Relaxed surfaces of CuNi3Te8 (P-3m1)

Miller indices refer to the conventional cell with roughly a = 3.9 Å, c = 21.2 Å. A slab's termination, or an adsorbate's site, needn't be the most stable one. Unless it was free, the lattice is the bulk crystal's, which may come from another functional.

A (0001) slab (1 Cu, 3 Ni and 8 Te atoms), relaxed in r2SCAN+rVV10 with the first 6 atoms held:
12
Lattice="3.8719 0 0 -1.9359 3.3532 0 0 0 32.5395" pbc="T T F"
Te 1.936 1.118 12.415
Ni 0 0 13.683
Te 0 2.235 15.008
Te 1.936 1.118 17.476
Cu 0 0 18.912
Te 0 2.235 20.348
Te 1.936 1.118 7.162
Ni 0 0 8.461
Te 0 2.235 9.737
Te 1.936 1.118 22.848
Ni 0 0 24.149
Te 0 2.235 25.434

A (01-16) slab (8 Cu, 24 Ni and 64 Te atoms), relaxed in r2SCAN+rVV10 with the first 18 atoms held:
96
Lattice="3.8719 0 0 0 29.0814 0 0 0 33.7419" pbc="T T F"
Te 1.936 6.45 15.474
Te 0 20.88 15.58
Cu 0 4.64 15.66
Te 0 17.481 15.741
Ni 1.936 19.18 15.66
Te 1.936 2.829 15.847
Te 0 0.274 16.747
Te 1.936 14.744 16.815
Ni 0 13.055 16.885
Te 0 25.936 16.927
Ni 1.936 27.626 16.856
Te 1.936 11.325 16.994
Te 0 8.769 17.895
Te 1.936 23.199 18.001
Cu 1.936 6.959 18.082
Ni 0 21.5 18.082
Te 1.936 19.801 18.162
Te 0 5.149 18.268
Te 1.936 5.576 7.14
Te 1.936 2.318 7.235
Ni 0 3.963 7.401
Te 0 27.957 7.904
Te 0 24.841 8.103
Te 1.936 10.755 8.443
Te 1.936 13.92 8.367
Cu 1.936 26.407 8.427
Ni 0 12.317 8.688
Te 0 7.916 9.515
Te 1.936 22.252 9.557
Ni 1.936 6.227 9.68
Te 1.936 19.047 9.754
Te 0 4.584 9.899
Ni 0 20.637 9.906
Te 1.936 1.604 9.978
Cu 0 28.914 10.401
Te 0 16.284 10.722
Ni 1.936 14.575 10.894
Te 0 12.92 11.109
Te 1.936 27.095 11.077
Te 0 24.748 11.891
Ni 0 8.487 12.042
Te 1.936 10.169 11.989
Ni 1.936 22.957 12.054
Te 1.936 6.81 12.201
Te 0 21.311 12.317
Te 0 4.019 12.918
Te 0 0.622 12.963
Te 1.936 18.598 13.133
Cu 1.936 2.306 13.191
Ni 0 16.896 13.224
Te 1.936 15.219 13.349
Te 1.936 27.048 14.304
Te 0 12.452 14.377
Ni 0 25.336 14.413
Ni 1.936 10.76 14.488
Te 1.936 23.658 14.49
Te 0 9.048 14.569
Te 1.936 2.551 19.173
Ni 0 0.839 19.254
Ni 1.936 15.344 19.329
Te 0 17.022 19.252
Te 0 13.633 19.438
Te 1.936 28.228 19.365
Te 0 25.462 20.393
Ni 1.936 23.784 20.518
Cu 0 9.292 20.551
Te 0 22.083 20.608
Te 1.936 7.58 20.824
Te 1.936 10.977 20.779
Te 1.936 19.369 21.425
Te 0 4.789 21.541
Ni 1.936 3.112 21.699
Ni 0 17.723 21.688
Te 0 1.43 21.753
Te 1.936 15.932 21.851
Te 1.936 27.76 22.633
Te 0 13.585 22.665
Ni 0 26.106 22.848
Te 1.936 24.396 23.02
Cu 1.936 11.766 23.341
Te 1.936 7.014 23.843
Te 0 9.995 23.763
Ni 1.936 20.043 23.836
Te 0 21.633 23.988
Ni 0 5.372 24.062
Te 1.936 3.683 24.227
Te 0 18.428 24.184
Ni 1.936 28.363 25.054
Te 0 0.844 25.299
Cu 0 14.273 25.315
Te 0 26.76 25.375
Te 1.936 15.84 25.639
Te 1.936 12.724 25.838
Ni 1.936 7.636 26.341
Te 0 9.281 26.507
Te 0 6.022 26.602

A (01-13) slab (4 Cu, 12 Ni and 32 Te atoms), relaxed in r2SCAN+rVV10 with the first 17 atoms held:
48
Lattice="3.8719 0 0 -1.9359 23.2841 0 0 0 26.4148" pbc="T T F"
Ni 0 4.716 11.307
Te 0 9.278 11.6
Te 1.936 6.343 11.767
Ni 1.936 10.918 12.054
Te 1.936 15.493 12.341
Te 0 12.557 12.508
Ni 0 17.12 12.801
Te 1.936 18.797 13.237
Te 0 21.506 13.178
Cu 0 0 13.566
Te 0 4.487 13.895
Te 1.936 1.778 13.954
Ni 1.936 6.164 14.331
Te 1.936 10.727 14.624
Te 0 7.791 14.791
Ni 0 12.366 15.078
Te 0 16.941 15.365
Te 0.001 18.956 6.271
Te 0.001 21.752 6.678
Cu 1.937 20.182 7.374
Te 0 1.822 7.898
Ni 1.936 3.349 8.503
Te 1.937 8.156 8.511
Te 0 4.967 8.725
Ni 0.001 9.598 9.162
Te 0.002 14.263 9.247
Te 1.936 11.224 9.422
Cu 0.001 21.767 9.398
Ni 1.937 15.72 9.884
Te 1.937 20.106 9.986
Te 0.001 0.035 10.133
Te 0.001 17.356 10.154
Te 1.936 3.044 11.057
Te 1.937 14.026 15.361
Ni 1.936 18.627 15.763
Te 0 20.315 15.964
Cu 1.934 1.655 16.73
Te 1.934 23.241 16.681
Te 1.935 5.964 16.954
Ni -0.002 7.606 17.235
Te -0.002 3.248 17.26
Te 0 12.177 17.682
Te 1.934 9.073 17.843
Ni 1.936 13.808 17.839
Te 1.936 18.483 18.365
Te 0 15.255 18.473
Ni -0.001 20.11 18.554
Te 1.935 21.657 19.094

A (01-13) slab (6 Cu, 18 Ni and 48 Te atoms), relaxed in r2SCAN+rVV10 with the first 17 atoms held:
72
Lattice="3.8719 0 0 -1.9359 23.2841 0 0 0 32.4629" pbc="T T F"
Ni 1.936 6.164 14.331
Te 1.936 10.727 14.624
Te 0 7.791 14.791
Ni 0 12.366 15.078
Te 0 16.941 15.365
Te 1.936 14.006 15.532
Ni 1.936 18.568 15.825
Te 1.936 22.955 16.202
Te 0 20.246 16.261
Cu 1.936 1.449 16.59
Te 1.936 5.936 16.919
Te 0 3.226 16.978
Ni 0 7.613 17.355
Te 0 12.175 17.648
Te 1.936 9.24 17.815
Ni 1.936 13.815 18.102
Te 1.936 18.39 18.389
Te -0.001 19.085 6.103
Te 0 21.736 7.014
Cu 1.935 20.071 7.402
Te 0 1.802 7.784
Ni 1.936 3.317 8.431
Te 1.938 8.033 8.622
Te 0 4.927 8.694
Ni 0.002 9.46 9.284
Te 1.937 11.081 9.463
Te 0 14.141 9.46
Ni 1.936 15.622 10.023
Te 1.934 19.918 9.99
Cu 0.001 21.727 10.03
Te 0.002 0.198 10.131
Te 0.001 17.283 10.202
Te 1.935 3.06 11.014
Ni 0 4.717 11.319
Te 1.936 6.348 11.752
Te 0 9.258 11.759
Ni 1.936 10.907 12.066
Te 0.001 12.571 12.465
Te 1.936 15.475 12.499
Ni 0 17.116 12.824
Te -0.002 21.703 12.793
Te 1.937 18.798 13.24
Cu 1.935 23.254 13.484
Te 1.936 1.673 13.71
Te -0.001 4.53 13.919
Te 0.001 15.416 18.559
Ni 0.001 20.039 18.817
Te 1.939 21.675 19.231
Te 1.935 1.283 19.486
Cu 0.001 2.997 19.666
Te -0.002 7.368 19.94
Te 1.939 4.579 20.308
Ni 1.936 9.046 20.356
Te 0.001 10.695 20.66
Te 1.934 13.6 20.723
Ni -0.001 15.269 21.113
Te 1.936 16.93 21.398
Te -0.001 19.871 21.409
Ni 1.936 21.508 21.842
Te 0.001 23.16 22.135
Cu 1.934 4.531 22.988
Te 1.935 8.861 22.965
Te -0.003 2.841 23.088
Ni -0.001 10.512 23.136
Te -0.002 6.105 23.584
Te 1.935 11.99 23.713
Te 0 15.125 23.716
Ni 1.936 16.749 23.878
Te 0 18.184 24.522
Te 1.936 21.339 24.48
Ni 0 22.959 24.72
Te -0.001 1.17 25.405

A (01-17) slab (5 Cu, 15 Ni and 40 Te atoms), relaxed in r2SCAN+rVV10 with the first 22 atoms held:
60
Lattice="3.8719 0 0 -1.9359 31.4943 0 0 0 25.3891" pbc="T T F"
Ni 1.936 23.01 10.653
Te 1.936 1.79 10.902
Te 0 21.331 10.853
Cu 0 0 11.227
Te 1.936 10.163 11.601
Te 0 29.704 11.552
Ni 0 8.484 11.802
Te 1.936 6.768 12.043
Te 1.936 18.685 12.134
Ni 0 16.997 12.345
Te 1.936 15.308 12.556
Te 1.936 27.225 12.647
Ni 0 25.509 12.888
Te 0 4.289 13.138
Te 1.936 23.83 13.088
Cu 1.936 2.499 13.463
Te 0 0.709 13.788
Te 0 12.662 13.837
Ni 1.936 10.983 14.037
Te 0 9.267 14.279
Te 0 21.184 14.37
Ni 1.936 19.496 14.581
Te 1.936 5.073 7.169
Ni 0 3.509 7.65
Te 1.936 1.942 7.695
Te 1.936 13.617 7.696
Te 1.936 10.464 8.108
Te 1.936 22.198 8.127
Ni 0 12.05 8.183
Te 1.936 18.997 8.478
Ni 0 20.594 8.513
Te 1.936 30.544 8.609
Te 1.936 27.252 8.843
Cu 0 28.892 8.938
Te 0 7.667 9.349
Ni 1.936 5.975 9.619
Te 0 16.235 9.876
Te 0 4.345 10.084
Ni 1.936 14.531 10.144
Te 0 24.717 10.428
Te 0 12.9 10.523
Te 0 29.637 14.593
Te 0 17.792 14.8
Ni 1.936 27.986 15.031
Te 1.936 6.773 15.348
Te 0 26.283 15.33
Te 1.936 3.432 16.086
Cu 0 5.169 16.075
Ni 0 13.389 16.191
Te 1.936 14.982 16.218
Te 1.936 11.775 16.591
Ni 0 21.911 16.711
Te 1.936 23.504 16.742
Te 0 0.586 16.945
Ni 0 30.494 17.014
Te 1.936 20.31 17.102
Te 1.936 28.907 17.459
Cu 1.936 7.609 17.9
Te 0 9.187 18.2
Te 0 6.148 18.647

A (10-11) slab (8 Cu, 24 Ni and 64 Te atoms), relaxed in r2SCAN+rVV10:
96
Lattice="7.7438 0 0 1.9359 21.265 0 0 0 27.5048" pbc="T T F"
Te 3.966 16.765 7.408
Te 7.554 17.225 7.618
Te 2.063 18.866 7.574
Te 1.929 9.014 7.662
Te 5.8 9.014 7.653
Te 5.767 0.505 7.976
Te 2.04 0.83 8.184
Te 5.818 14.234 8.32
Te 1.932 14.259 8.253
Te 5.764 19.765 8.452
Te 1.935 6.259 8.749
Te 5.81 6.263 8.747
Ni 3.865 10.116 8.836
Ni 7.734 10.105 8.839
Cu 1.981 20.868 9.193
Ni 3.842 15.406 9.537
Ni 7.747 15.501 9.497
Te 1.916 11.586 9.585
Te 5.805 11.46 9.772
Te 7.747 3.577 10.133
Te 3.887 3.573 10.157
Ni 3.874 6.127 10.29
Ni 7.746 6.127 10.301
Cu 7.538 20.847 10.392
Cu 4.092 20.917 10.468
Te 1.923 16.675 10.765
Te 5.758 16.667 10.78
Te 3.848 8.65 10.879
Te 7.759 8.644 10.885
Ni 1.944 4.659 11.456
Ni 5.822 4.671 11.466
Te 7.741 13.99 11.548
Te 3.848 13.945 11.577
Te 7.726 0.592 11.666
Te 3.919 0.83 11.899
Ni 5.806 9.692 12.114
Ni 1.93 9.626 12.196
Te 3.967 19.015 12.246
Te 7.724 18.994 12.225
Te 3.886 5.783 12.787
Te 7.758 5.792 12.807
Ni 1.926 15.109 12.801
Ni 5.791 15.089 12.786
Te 3.852 10.926 13.168
Te 7.751 10.899 13.227
Te 1.941 2.959 13.424
Te 5.827 2.967 13.43
Cu 1.92 20.158 13.692
Cu 5.824 20.257 13.812
Te 3.867 16.191 14.081
Te 7.725 16.183 14.075
Te 1.955 8.224 14.337
Te 5.801 8.251 14.278
Ni 3.882 4.041 14.704
Ni 7.761 4.061 14.719
Te 1.922 13.367 14.718
Te 5.794 13.358 14.698
Te 1.841 0.135 15.258
Te 5.827 0.156 15.279
Ni 3.878 9.524 15.309
Ni 7.745 9.458 15.391
Te 1.889 18.32 15.606
Te 5.826 18.558 15.839
Te 1.96 5.205 15.928
Te 5.81 5.16 15.956
Ni 3.864 14.491 16.049
Ni 7.729 14.479 16.038
Te 1.96 10.5 16.626
Te 5.793 10.506 16.62
Te 3.885 2.475 16.74
Te 7.794 2.483 16.725
Cu 3.652 19.498 17.037
Cu 7.949 19.568 17.113
Ni 1.934 13.023 17.214
Ni 5.806 13.023 17.204
Te 1.921 15.577 17.348
Te 5.804 15.573 17.372
Te 7.747 7.69 17.733
Te 3.892 7.564 17.919
Ni 5.805 3.649 18.008
Ni 1.965 3.744 17.968
Cu 5.763 19.547 18.312
Ni 1.943 9.034 18.669
Ni 5.817 9.045 18.666
Te 3.873 12.891 18.756
Te 7.741 12.887 18.758
Te 1.98 20.65 19.053
Te 7.733 4.916 19.185
Te 3.875 4.891 19.252
Te 3.768 18.32 19.321
Te 7.785 18.645 19.528
Te 3.879 10.136 19.843
Te 3.744 0.284 19.93
Te 5.998 1.925 19.887
Te 7.751 10.136 19.852
Te 1.842 2.385 20.097

A (01-17) slab (5 Cu, 15 Ni and 40 Te atoms), relaxed in r2SCAN+rVV10 with the first 22 atoms held:
60
Lattice="3.8719 0 0 -1.9359 31.4943 0 0 0 25.3477" pbc="T T F"
Cu 1.936 26.496 10.694
Te 0 24.706 11.019
Te 1.936 5.165 11.069
Ni 0 3.486 11.269
Te 1.936 1.77 11.51
Te 1.936 13.687 11.601
Ni 0 11.999 11.812
Te 1.936 10.31 12.023
Te 1.936 22.227 12.114
Ni 0 20.511 12.355
Te 1.936 18.832 12.556
Te 1.936 30.786 12.605
Cu 0 28.995 12.93
Te 0 7.664 13.304
Te 1.936 27.205 13.255
Ni 1.936 5.985 13.505
Te 0 4.269 13.746
Te 0 16.186 13.837
Ni 1.936 14.498 14.048
Te 0 12.809 14.259
Te 0 24.726 14.35
Ni 1.936 23.01 14.591
Te 1.936 8.67 7.147
Te 1.936 5.532 7.498
Ni 0 7.103 7.601
Te 1.936 17.142 7.698
Te 1.936 13.978 8.097
Te 1.936 25.549 8.066
Ni 0 15.57 8.18
Te 1.936 22.272 8.347
Cu 0 23.913 8.453
Te 0 2.643 8.753
Ni 1.936 1.02 9.118
Te 0 11.245 9.319
Te 1.936 30.909 9.341
Ni 1.936 9.531 9.6
Te 0 7.908 9.947
Te 0 19.754 9.881
Ni 1.936 18.038 10.15
Te 0 28.228 10.409
Te 0 16.409 10.525
Te 1.936 1.891 14.578
Te 0 21.307 14.794
Cu 0 0.15 15.167
Te 1.936 10.082 15.374
Te 0 29.86 15.434
Ni 0 8.463 15.716
Te 1.936 6.74 15.991
Ni 0 16.884 16.198
Te 1.936 18.474 16.212
Te 1.936 27.172 16.447
Te 1.936 15.282 16.59
Ni 0 25.557 16.682
Te 1.936 23.935 17.073
Cu 1.936 2.646 17.271
Te 0 4.271 17.423
Te 0 1.033 17.681
Ni 1.936 10.86 17.73
Te 0 12.437 17.808
Te 0 9.286 18.18

A (10-10) slab (4 Cu, 12 Ni and 32 Te atoms), relaxed in r2SCAN+rVV10 with the first 16 atoms held:
48
Lattice="3.8719 0 0 0 20.9989 0 0 0 26.5549" pbc="T T F"
Cu 0 0 11.601
Ni 0 5.229 11.601
Ni 0 10.499 11.601
Ni 0 15.77 11.601
Te 1.936 1.436 12.719
Te 1.936 6.497 12.719
Te 1.936 11.782 12.719
Te 1.936 17.094 12.719
Te 0 3.905 13.836
Te 0 9.217 13.836
Te 0 14.502 13.836
Te 0 19.563 13.836
Cu 1.936 0 14.954
Ni 1.936 5.229 14.954
Ni 1.936 10.499 14.954
Ni 1.936 15.77 14.954
Te 0 19.374 6.941
Te 0 4.067 7.15
Te 0 9.443 7.258
Te 0 14.504 7.264
Cu 1.936 20.786 7.939
Ni 1.936 15.719 8.282
Te 0 1.505 8.394
Ni 1.936 5.153 8.394
Ni 1.936 10.485 8.433
Te 0 17.23 8.925
Te 0 6.499 9.299
Te 0 11.864 9.283
Te 1.936 19.843 10.421
Te 1.936 14.596 10.531
Te 1.936 3.846 10.621
Te 1.936 9.193 10.582
Te 0 17.153 15.934
Te 0 6.403 16.024
Te 0 11.806 15.973
Te 0 1.156 16.134
Te 1.936 9.135 17.272
Te 1.936 14.5 17.256
Te 1.936 3.769 17.63
Ni 0 10.514 18.122
Ni 0 15.845 18.161
Te 1.936 19.494 18.161
Ni 0 5.28 18.273
Cu 0 0.213 18.616
Te 1.936 6.495 19.291
Te 1.936 11.556 19.297
Te 1.936 16.932 19.404
Te 1.936 1.624 19.614
